Relaxed structures from a DFT study of SiCl4 adsorbed on Si-terminated hexagonal MoSi2(10-11)

They can include metastable forms and reference structures, such as a clean host or a free molecule. Learned potentials proposed many of the starting structures, and made any amorphous part.

A slab (Cl4Mo18Si43), relaxed in rev-vdW-DF2 with the first 27 atoms held:
65
Lattice="10.3614 0 0 -1.1248 10.3002 0 0 0 25" pbc="T T F"
Si 4.466 0.665 6
Si 9.451 2.389 6.018
Si 7.545 4.098 6
Si 2.169 5.822 6.018
Si 0.262 7.532 6
Si 5.248 9.255 6.018
Si 1.502 1.751 6.596
Si 4.58 5.184 6.596
Si 7.659 8.617 6.596
Si 7.383 1.099 7.139
Mo 5.476 2.832 7.148
Si 0.1 4.532 7.139
Mo 8.555 6.265 7.148
Si 3.179 7.965 7.139
Mo 1.273 9.699 7.148
Mo 9.818 0.487 7.717
Mo 2.536 3.92 7.717
Mo 5.614 7.354 7.717
Si 3.408 1.566 8.296
Mo 8.417 3.292 8.287
Si 6.487 4.999 8.296
Mo 1.134 6.726 8.287
Si -0.796 8.433 8.296
Mo 4.213 10.159 8.287
Si 0.491 2.657 8.839
Si 3.57 6.09 8.839
Si 6.649 9.524 8.839
Si 1.391 0.373 9.373
Si 6.364 2.105 9.431
Si 4.47 3.806 9.374
Si 9.443 5.538 9.43
Si 7.549 7.24 9.373
Si 2.161 8.972 9.431
Si 8.767 1.482 10.085
Si 1.486 4.913 10.084
Si 4.564 8.348 10.086
Mo 2.343 2.557 10.476
Mo 5.422 5.992 10.477
Mo 8.5 9.426 10.477
Si 4.274 0.841 10.592
Si 7.352 4.274 10.591
Si 0.071 7.708 10.589
Mo 6.703 0.193 11.181
Mo 9.782 3.626 11.181
Mo 2.501 7.056 11.18
Mo 5.258 3.056 11.617
Mo 8.339 6.488 11.613
Mo 1.055 9.921 11.614
Si 0.316 1.28 11.831
Si 3.395 4.714 11.832
Si 6.477 8.149 11.83
Si 7.659 2.408 12.235
Si 0.379 5.84 12.229
Si 3.455 9.273 12.234
Si 8.777 0.02 12.829
Si 3.223 1.741 12.828
Si 1.487 3.45 12.822
Si 6.306 5.176 12.828
Si 4.574 6.891 12.826
Si 9.384 8.604 12.824
Cl 1.743 8.081 15.623
Cl -0.2 5.395 15.829
Cl 3.108 5.071 15.992
Si 1.528 6.252 16.495
Cl 1.442 6.461 18.516

A slab (Cl4Mo18Si43), relaxed in rev-vdW-DF2 with the first 27 atoms held:
65
Lattice="10.3614 0 0 -1.1248 10.3002 0 0 0 25" pbc="T T F"
Si 4.466 0.665 6
Si 9.451 2.389 6.018
Si 7.545 4.098 6
Si 2.169 5.822 6.018
Si 0.262 7.532 6
Si 5.248 9.255 6.018
Si 1.502 1.751 6.596
Si 4.58 5.184 6.596
Si 7.659 8.617 6.596
Si 7.383 1.099 7.139
Mo 5.476 2.832 7.148
Si 0.1 4.532 7.139
Mo 8.555 6.265 7.148
Si 3.179 7.965 7.139
Mo 1.273 9.699 7.148
Mo 9.818 0.487 7.717
Mo 2.536 3.92 7.717
Mo 5.614 7.354 7.717
Si 3.408 1.566 8.296
Mo 8.417 3.292 8.287
Si 6.487 4.999 8.296
Mo 1.134 6.726 8.287
Si -0.796 8.433 8.296
Mo 4.213 10.159 8.287
Si 0.491 2.657 8.839
Si 3.57 6.09 8.839
Si 6.649 9.524 8.839
Si 1.391 0.373 9.374
Si 6.364 2.105 9.43
Si 4.47 3.806 9.373
Si 9.443 5.538 9.431
Si 7.549 7.24 9.373
Si 2.16 8.972 9.431
Si 8.768 1.48 10.084
Si 1.485 4.915 10.086
Si 4.564 8.348 10.085
Mo 2.343 2.559 10.477
Mo 5.421 5.992 10.477
Mo 8.501 9.423 10.476
Si 4.274 0.841 10.591
Si 7.354 4.275 10.589
Si 0.071 7.707 10.592
Mo 6.703 0.193 11.181
Mo 9.783 3.623 11.18
Mo 2.499 7.059 11.181
Mo 5.26 3.055 11.613
Mo 8.337 6.488 11.614
Mo 1.054 9.923 11.617
Si 0.316 1.281 11.832
Si 3.398 4.715 11.83
Si 6.474 8.147 11.831
Si 7.662 2.407 12.229
Si 0.376 5.84 12.234
Si 3.455 9.275 12.235
Si 8.77 0.017 12.821
Si 3.228 1.742 12.828
Si 1.495 3.457 12.826
Si 6.305 5.17 12.824
Si 4.573 6.887 12.829
Si 9.381 8.608 12.828
Cl 9.025 4.646 15.626
Cl 7.074 1.966 15.825
Cl 0.019 1.631 15.993
Si 8.804 2.817 16.495
Cl 8.714 3.022 18.516

A slab (Cl4Mo18Si43), relaxed in rev-vdW-DF2 with the first 27 atoms held:
65
Lattice="10.3614 0 0 -1.1248 10.3002 0 0 0 25" pbc="T T F"
Si 4.466 0.665 6
Si 9.451 2.389 6.018
Si 7.545 4.098 6
Si 2.169 5.822 6.018
Si 0.262 7.532 6
Si 5.248 9.255 6.018
Si 1.502 1.751 6.596
Si 4.58 5.184 6.596
Si 7.659 8.617 6.596
Si 7.383 1.099 7.139
Mo 5.476 2.832 7.148
Si 0.1 4.532 7.139
Mo 8.555 6.265 7.148
Si 3.179 7.965 7.139
Mo 1.273 9.699 7.148
Mo 9.818 0.487 7.717
Mo 2.536 3.92 7.717
Mo 5.614 7.354 7.717
Si 3.408 1.566 8.296
Mo 8.417 3.292 8.287
Si 6.487 4.999 8.296
Mo 1.134 6.726 8.287
Si -0.796 8.433 8.296
Mo 4.213 10.159 8.287
Si 0.491 2.657 8.839
Si 3.57 6.09 8.839
Si 6.649 9.524 8.839
Si 1.391 0.373 9.373
Si 6.364 2.105 9.431
Si 4.47 3.806 9.373
Si 9.442 5.538 9.431
Si 7.549 7.24 9.374
Si 2.16 8.972 9.43
Si 8.768 1.482 10.086
Si 1.485 4.915 10.086
Si 4.565 8.347 10.084
Mo 2.341 2.559 10.477
Mo 5.421 5.99 10.477
Mo 8.5 9.426 10.478
Si 4.274 0.842 10.589
Si 7.353 4.274 10.592
Si 0.07 7.708 10.591
Mo 6.704 0.19 11.18
Mo 9.781 3.626 11.181
Mo 2.499 7.06 11.181
Mo 5.258 3.054 11.614
Mo 8.337 6.489 11.617
Mo 1.056 9.922 11.613
Si 0.319 1.282 11.831
Si 3.395 4.714 11.831
Si 6.473 8.148 11.833
Si 7.658 2.406 12.235
Si 0.376 5.842 12.235
Si 3.458 9.274 12.229
Si 8.776 0.023 12.827
Si 3.224 1.737 12.823
Si 1.494 3.454 12.829
Si 6.301 5.175 12.828
Si 4.566 6.885 12.823
Si 9.385 8.609 12.828
Cl 5.857 1.318 15.647
Cl 2.76 8.949 15.807
Cl 6.063 8.593 15.996
Si 4.49 9.783 16.497
Cl 4.383 9.971 18.52

A slab (Cl4Mo18Si43), relaxed in rev-vdW-DF2 with the first 27 atoms held:
65
Lattice="10.3614 0 0 -1.1248 10.3002 0 0 0 25" pbc="T T F"
Si 4.466 0.665 6
Si 9.451 2.389 6.018
Si 7.545 4.098 6
Si 2.169 5.822 6.018
Si 0.262 7.532 6
Si 5.248 9.255 6.018
Si 1.502 1.751 6.596
Si 4.58 5.184 6.596
Si 7.659 8.617 6.596
Si 7.383 1.099 7.139
Mo 5.476 2.832 7.148
Si 0.1 4.532 7.139
Mo 8.555 6.265 7.148
Si 3.179 7.965 7.139
Mo 1.273 9.699 7.148
Mo 9.818 0.487 7.717
Mo 2.536 3.92 7.717
Mo 5.614 7.354 7.717
Si 3.408 1.566 8.296
Mo 8.417 3.292 8.287
Si 6.487 4.999 8.296
Mo 1.134 6.726 8.287
Si -0.796 8.433 8.296
Mo 4.213 10.159 8.287
Si 0.491 2.657 8.839
Si 3.57 6.09 8.839
Si 6.649 9.524 8.839
Si 1.391 0.373 9.373
Si 6.365 2.105 9.431
Si 4.47 3.806 9.374
Si 9.443 5.538 9.431
Si 7.549 7.239 9.374
Si 2.161 8.972 9.429
Si 8.769 1.481 10.085
Si 1.486 4.915 10.085
Si 4.566 8.346 10.081
Mo 2.342 2.559 10.478
Mo 5.422 5.991 10.477
Mo 8.499 9.425 10.479
Si 4.274 0.843 10.587
Si 7.354 4.273 10.591
Si 0.071 7.707 10.59
Mo 6.703 0.191 11.178
Mo 9.783 3.624 11.181
Mo 2.501 7.059 11.178
Mo 5.259 3.054 11.616
Mo 8.338 6.488 11.616
Mo 1.056 9.921 11.612
Si 0.318 1.279 11.834
Si 3.397 4.715 11.835
Si 6.474 8.148 11.835
Si 7.659 2.404 12.233
Si 0.377 5.839 12.231
Si 3.455 9.273 12.221
Si 8.775 0.018 12.831
Si 3.227 1.734 12.825
Si 1.495 3.452 12.831
Si 6.305 5.172 12.826
Si 4.573 6.887 12.827
Si 9.389 8.605 12.825
Cl 1.738 7.255 15.573
Cl 3.951 9.739 15.668
Cl 1.842 0.076 16.13
Si 2.206 9.03 16.46
Cl 2.449 8.746 18.459

A slab (Cl4Mo18Si43), relaxed in rev-vdW-DF2 with the first 27 atoms held:
65
Lattice="10.3614 0 0 -1.1248 10.3002 0 0 0 25" pbc="T T F"
Si 4.466 0.665 6
Si 9.451 2.389 6.018
Si 7.545 4.098 6
Si 2.169 5.822 6.018
Si 0.262 7.532 6
Si 5.248 9.255 6.018
Si 1.502 1.751 6.596
Si 4.58 5.184 6.596
Si 7.659 8.617 6.596
Si 7.383 1.099 7.139
Mo 5.476 2.832 7.148
Si 0.1 4.532 7.139
Mo 8.555 6.265 7.148
Si 3.179 7.965 7.139
Mo 1.273 9.699 7.148
Mo 9.818 0.487 7.717
Mo 2.536 3.92 7.717
Mo 5.614 7.354 7.717
Si 3.408 1.566 8.296
Mo 8.417 3.292 8.287
Si 6.487 4.999 8.296
Mo 1.134 6.726 8.287
Si -0.796 8.433 8.296
Mo 4.213 10.159 8.287
Si 0.491 2.657 8.839
Si 3.57 6.09 8.839
Si 6.649 9.524 8.839
Si 1.391 0.373 9.374
Si 6.364 2.105 9.43
Si 4.47 3.806 9.373
Si 9.443 5.538 9.431
Si 7.549 7.24 9.373
Si 2.16 8.972 9.431
Si 8.768 1.48 10.084
Si 1.485 4.915 10.086
Si 4.564 8.348 10.085
Mo 2.343 2.559 10.477
Mo 5.421 5.992 10.477
Mo 8.5 9.423 10.476
Si 4.274 0.841 10.591
Si 7.354 4.275 10.589
Si 0.071 7.708 10.591
Mo 6.703 0.193 11.181
Mo 9.783 3.623 11.18
Mo 2.499 7.059 11.181
Mo 5.26 3.055 11.613
Mo 8.337 6.488 11.614
Mo 1.054 9.923 11.617
Si 0.316 1.281 11.832
Si 3.399 4.716 11.83
Si 6.474 8.147 11.831
Si 7.662 2.407 12.229
Si 0.376 5.84 12.234
Si 3.455 9.275 12.235
Si 8.77 0.017 12.822
Si 3.228 1.742 12.828
Si 1.495 3.458 12.826
Si 6.305 5.17 12.824
Si 4.573 6.887 12.829
Si 9.381 8.608 12.828
Cl 9.05 4.688 15.626
Cl 7.084 2.019 15.827
Cl 0.028 1.664 15.986
Si 8.821 2.859 16.494
Cl 8.738 3.063 18.515
